Relaxed structures: amorphous Co83B12Ga5

A learned potential made each cell by melting and quenching, and DFT then relaxed it at 0 K.

A cell of the glass, with its volume free (12 B, 83 Co and 5 Ga atoms), relaxed in r2SCAN:
100
Lattice="10.136 0 0 0 10.136 0 0 0 10.136" pbc="T T T"
B 5.574 9.595 0.121
Co 3.459 9.267 0.349
Co 4.323 3.763 0.521
Co 9.26 8.944 0.59
Co 6.237 2.371 0.72
Co 2.222 4.763 0.787
Co 7.432 0.319 0.912
B 0.189 4.611 1.019
Co 0.281 6.628 0.98
Co 2.818 7.112 0.952
Co 7.585 7.186 1.006
Ga 8.579 2.972 1.144
Co 0.993 2.715 1.421
B 4.167 2.075 1.578
Co 2.506 0.941 1.819
Co 1.182 8.935 1.775
Co 5.12 0.336 1.923
Co 9.801 0.748 1.914
Co 4.555 5.669 1.939
Co 5.215 8.03 1.906
Co 6.627 4.375 1.963
Co 8.761 5.214 2.334
Co 3.119 3.552 2.679
Co 7.128 9.063 2.713
Ga 9.137 7.718 2.815
B 3.352 7.015 2.9
Co 7.275 1.467 2.952
Co 5.345 2.71 3.049
Co 0.823 4.632 3.046
Co 3.32 8.997 2.978
Co 6.856 6.455 3.147
Co 1.362 6.993 3.13
Co 9.314 2.643 3.375
Co 3.645 1.236 3.844
Co 1.454 2.377 3.872
Co 9.129 10.08 3.925
Co 5.281 4.762 3.999
Ga 1.47 10.038 4.067
Co 7.416 3.868 4.241
Co 3.036 5.53 4.216
Co 4.881 7.195 4.16
Co 5.311 9.551 4.184
B 7.187 0.016 4.558
Co 8.825 5.843 4.574
B 1.756 4.112 4.939
Co 0.053 8.131 4.92
Co 7.231 8.098 4.95
Co 3.629 3.342 5.115
Co 2.527 7.818 5.083
Co 7.927 1.709 5.23
Co 5.573 1.768 5.168
Co 9.873 3.787 5.289
Co 0.884 5.891 5.389
Co 0.033 1.418 5.661
B 4.587 5.699 5.692
Co 6.663 5.929 5.681
Co 3.83 9.938 5.961
Ga 2.374 1.65 6.213
Co 8.688 9.533 6.183
Co 5.468 3.919 6.411
Co 4.741 7.746 6.398
Co 8.874 7.101 6.536
Co 1.207 9.604 6.461
Co 6.368 10.078 6.538
Co 7.86 3.69 6.554
Co 2.853 5.881 6.688
B 6.566 2.161 7.046
B 2.888 8.474 7.005
Co 1.541 3.82 7.061
B 9.675 2.995 7.29
Co 1.02 7.41 7.256
Co 4.493 1.668 7.397
Co 6.836 7.778 7.398
Co 8.434 1.356 7.48
Co 9.716 5.099 7.533
Co 7.429 5.455 7.911
Co 5.13 5.874 7.865
Co 0.764 1.55 8.018
Co 4.854 9.381 8.267
Ga 9.743 9.458 8.308
Co 2.64 10.112 8.319
Co 3.352 4.48 8.551
Co 3.259 7.292 8.59
Co 5.585 3.367 8.671
Co 6.489 1.073 8.855
Co 7.921 3.268 8.896
Co 9.158 7.154 8.943
Co 1.315 5.821 9.024
Co 7.313 9.029 9.208
Co 0.265 3.548 9.332
B 7.121 6.881 9.261
Co 2.409 2.502 9.459
Co 1.289 8.23 9.604
Co 9.095 1.237 9.705
Co 4.307 1.24 9.846
Co 5.315 7.539 9.812
Co 6.149 5.213 10.033
Co 8.644 5.211 10.044
B 4.061 5.809 9.982
Co 1.161 0.46 10.12

A cell of the glass, with its volume free (12 B, 83 Co and 5 Ga atoms), relaxed in r2SCAN:
100
Lattice="10.1421 0 0 0 10.1421 0 0 0 10.1421" pbc="T T T"
Co 9.623 3.666 0.186
Co 7.326 8.223 0.44
Co 3.83 2.947 0.548
Co 5.745 9.957 0.515
Co 3.806 5.403 0.593
Co 0.055 0.976 0.674
Co 1.539 4.742 0.755
Co 9.494 8.752 0.91
Co 7.536 4.609 1.009
Co 5.922 6.315 1.107
Co 3.365 7.569 1.238
Co 6.113 2.029 1.345
Co 0.992 7.027 1.386
Co 7.883 0.377 1.601
Co 2.404 1.413 1.944
Co 8.552 2.575 1.957
Co 5.259 4.106 2.026
Co 8.325 6.83 1.952
Co 0.76 2.947 2.194
Co 9.742 5.003 2.229
Ga 4.089 9.747 2.151
B 2.463 5.939 2.322
Ga 1.287 9.393 2.316
Co 2.959 4.033 2.727
Co 6.264 8.105 2.669
Co 4.412 6.173 2.985
Co 6.109 0.338 3.235
Co 10.007 0.945 3.187
B 8.163 4.236 3.159
Co 6.734 5.573 3.249
Co 4.327 2.075 3.261
Co 10.007 7.523 3.409
Co 8.491 9.212 3.358
B 7.94 1.285 3.518
Co 6.716 2.925 3.504
Co 2.271 7.571 3.491
B 7.827 7.385 3.908
Co 2.99 0.025 4.198
Ga 0.965 4.547 4.21
Co 4.506 8.18 4.18
Co 1.794 2.093 4.275
Co 9.19 2.898 4.335
Co 5.081 4.358 4.548
Co 8.926 5.677 4.488
B 3.179 3.612 4.69
Co 2.957 5.695 4.809
Co 0.605 9.443 4.941
Co 6.754 8.999 5.096
Co 8.541 0.47 5.257
Co 6.311 1.543 5.303
Co 6.693 6.604 5.323
Co 7.331 4.176 5.508
Co 0.739 6.8 5.456
Co 4.013 2.061 5.648
Co 2.636 8.125 5.75
Co 8.79 8.007 5.87
Co 4.716 9.706 5.967
Co 0.393 1.801 6.213
Co 4.514 6.838 6.167
Co 9.792 4.298 6.32
Co 2.018 3.641 6.353
Ga 2.374 0.314 6.49
Co 8.251 2.342 6.704
Co 4.167 4.364 6.707
B 5.146 1.201 7.141
Co 2.205 5.975 7.078
Co 6.985 0.243 7.228
Co 6.202 5.361 7.234
B 7.88 6.576 7.157
Co 9.434 0.043 7.308
Co 6.019 2.991 7.311
Co 6.249 7.914 7.342
Co 0.873 8.428 7.469
Co 9.862 6.387 7.621
B 1.412 2.59 7.909
Co 3.42 2.041 7.973
Co 3.202 8.205 8.042
Co 8.302 4.489 8.118
Co 4.311 6.099 8.43
Co 8.501 8.193 8.45
Co 4.804 9.81 8.361
Co 1.35 0.644 8.536
Co 0.693 4.459 8.478
Co 9.675 2.166 8.55
Co 2.957 4.206 8.8
B 6.634 9.178 8.898
Co 7.129 6.278 9.21
B 10.015 9.538 9.212
Co 5.403 1.741 9.276
Co 1.881 6.542 9.305
B 0.223 7.747 9.392
Co 8.145 0.253 9.46
Co 5.632 4.296 9.5
Ga 7.564 2.632 9.551
Co 5.203 7.756 9.621
Co 3.331 0.748 10.02
Co 1.63 2.525 9.974
Co 9.418 6.047 10.024
Co 1.734 8.987 10.039
B 3.778 8.998 10.004

A cell of the glass, with its volume free (12 B, 83 Co and 5 Ga atoms), relaxed in r2SCAN:
100
Lattice="10.1328 0 0 0 10.1328 0 0 0 10.1328" pbc="T T T"
Co 4.673 9.545 0.029
Co 2.847 1.585 0.217
Co 5.809 7.437 0.224
Co 2.43 9.357 0.49
Co 5.343 1.677 0.574
Co 7.707 5.451 0.669
Co 1.219 6.835 0.804
Co 8.545 3.209 0.885
Co 0.135 8.946 0.856
B 9.33 6.628 1.117
Co 8.036 8.165 1.07
Co 1.212 3.136 1.385
Co 3.757 3.502 1.389
Co 8.614 0.452 1.486
Co 6.154 3.673 1.511
B 1.657 5.019 1.557
Co 6.295 10.045 1.837
B 7.218 1.915 1.928
Co 3.451 6.035 1.949
Co 1.238 0.672 1.966
Co 4.421 8.221 2.052
Co 3.778 0.488 2.22
Co 9.73 4.943 2.185
Co 5.781 5.872 2.211
B 6.394 7.905 2.268
Ga 2.033 8.406 2.621
Co 9.581 2.252 2.813
Co 9.837 7.571 2.841
B 2.591 4.306 2.943
Co 7.852 6.484 2.88
Co 5.533 1.966 3.152
Co 2.528 2.228 3.173
Co 7.684 3.732 3.19
Co 1.475 6.056 3.31
Co 7.739 8.951 3.429
Co 4.718 4.22 3.517
Co 9.902 9.855 3.473
Co 5.238 9.716 3.866
Co 7.727 1.195 3.977
Co 0.833 3.69 4.018
B 3.187 5.463 4.147
Co 5.694 7.318 4.164
Co 2.051 0.108 4.338
Co 3.321 7.454 4.444
Ga 9.553 5.498 4.539
Co 6.984 5.319 4.721
Co 3.893 1.391 4.815
Co 0.947 8.032 4.816
Co 0.148 1.546 5.075
Co 2.884 3.616 5.119
Co 8.458 7.473 5.107
Co 6.116 3.249 5.179
Co 8.631 3.355 5.509
Co 4.464 5.487 5.648
Co 1.678 5.781 5.706
Ga 6.649 8.916 5.701
Co 5.931 1.007 5.842
Co 9.199 9.673 5.8
Co 3.968 9.274 5.866
B 8.188 1.428 5.953
B 4.701 7.429 6.131
Co 2.015 1.832 6.544
Co 0.645 3.803 6.523
Co 6.513 6.587 6.518
Co 1.363 9.662 6.542
B 7.357 4.52 6.714
Co 4.441 2.741 6.768
B 3.94 0.821 6.865
Co 8.966 5.708 6.902
Co 0.17 7.646 6.913
Co 2.73 7.459 6.973
Co 7.117 2.572 7.306
Co 7.533 0.225 7.481
Co 9.644 1.701 7.478
Ga 3.022 4.635 7.454
Co 8.116 8.047 7.476
Co 5.562 4.532 7.598
Co 5.69 8.661 8.005
Co 4.635 6.591 8.11
Co 0.995 5.764 8.168
Co 3.407 9.456 8.235
B 3.245 1.623 8.265
Co 5.384 1.056 8.392
Co 8.964 3.858 8.379
Co 1.461 0.541 8.649
Co 7.168 5.914 8.622
Co 1.516 3.089 8.726
Co 1.341 8.239 8.83
Co 9.339 9.584 8.926
Co 4.23 3.192 9.175
Co 9.371 6.991 9.249
B 7.46 7.827 9.312
Co 7.848 1.617 9.381
Co 6.637 3.562 9.412
Co 6.946 9.738 9.727
Co 2.594 4.932 9.901
Co 3.376 7.318 9.883
Ga 0.026 1.662 10.085
Co 0.087 4.776 10.067
Co 5.023 5.245 10.118

A cell of the glass, with its volume free (12 B, 83 Co and 5 Ga atoms), relaxed in r2SCAN:
100
Lattice="10.1337 0 0 0 10.1337 0 0 0 10.1337" pbc="T T T"
Co 2.008 8.178 0.016
Co 0.055 6.894 0.155
Co 4.127 6.779 0.296
Co 0.655 1.371 0.439
Co 4.121 9.295 0.411
Co 6.598 9.95 0.446
Co 5.356 4.577 0.546
B 6.235 6.476 0.455
Co 2.844 4.557 0.603
Co 5.663 1.959 0.71
Co 8.261 5.437 0.681
Co 8.172 1.565 0.826
B 1.412 3.256 1.046
Co 9.861 9.188 1.006
Co 3.154 1.969 1.134
Co 9.518 3.272 1.543
B 2.434 6.51 1.458
Co 2.124 10.02 1.557
Co 0.726 5.277 1.821
Co 5.803 7.951 1.82
Co 7.066 3.503 2.047
Co 8.831 7.139 2.123
Co 4.792 0.15 2.316
Co 7.783 9.17 2.328
Co 4.224 5.57 2.372
Co 6.54 5.804 2.4
Co 1.013 7.82 2.37
Co 3.424 8.144 2.517
Co 9.388 0.767 2.679
Co 6.85 1.156 2.706
Co 1.156 1.981 2.773
Co 4.829 2.951 2.792
Co 2.655 3.766 2.824
Co 8.656 4.97 3.034
Co 2.233 6.12 3.532
Co 3.182 1.179 3.622
Co 1.377 9.846 3.749
Co 8.485 2.733 3.85
B 6.446 2.67 4.024
Co 0.564 3.908 3.955
Co 0.005 6.399 4.037
Co 9.441 8.662 4
Co 6.312 9.023 4.167
Ga 4.985 6.911 4.324
Co 7.661 6.996 4.333
Co 5.283 1.064 4.519
Co 6.559 4.634 4.49
Co 8.047 0.474 4.707
Co 3.657 4.845 4.722
Co 3.952 9.153 4.881
Co 0.241 1.481 4.98
Co 2.333 2.747 5.098
Ga 1.716 7.911 5.154
Co 4.83 3.107 5.43
Co 9.023 4.679 5.386
B 8.963 2.667 5.822
Co 1.454 5.243 5.775
Co 7.013 2.416 5.943
Co 2.292 0.328 5.959
Co 0.074 9.516 6.034
Co 8.026 8.621 6.146
Co 9.734 7.003 6.267
Co 5.226 5.397 6.414
Ga 6.064 0.115 6.451
Co 7.498 5.981 6.466
Co 3.28 6.775 6.489
Co 5.831 7.738 6.62
Co 0.473 3.215 6.823
Co 4.074 1.501 6.936
Co 8.709 0.987 6.989
Co 3.092 3.905 6.973
B 2.133 2.063 7.125
B 9.998 5.074 7.202
Co 8.246 3.855 7.503
Co 3.937 9.045 7.462
Co 5.781 3.579 7.641
Co 1.668 8.646 7.67
Co 0.704 0.835 7.864
B 7.563 7.462 7.927
Co 1.275 6.282 8.003
B 4.646 6.907 7.981
Co 7.255 9.413 8.244
Co 9.541 8.383 8.309
Co 7.011 1.647 8.474
Co 8.887 6.031 8.514
Co 3.799 5.216 8.626
B 3.034 7.265 8.573
Co 6.387 5.878 8.666
Co 5.076 0.467 8.857
Co 9.476 2.526 8.985
Co 1.794 2.833 9.03
Co 2.687 0.463 9.131
Ga 4.155 2.834 9.206
Co 5.635 8.138 9.231
Co 8.961 0.23 9.336
B 0.829 9.642 9.416
Co 0.381 4.584 9.63
Ga 7.346 3.621 9.708
B 2.16 6.134 9.796
Co 7.85 7.772 10.082
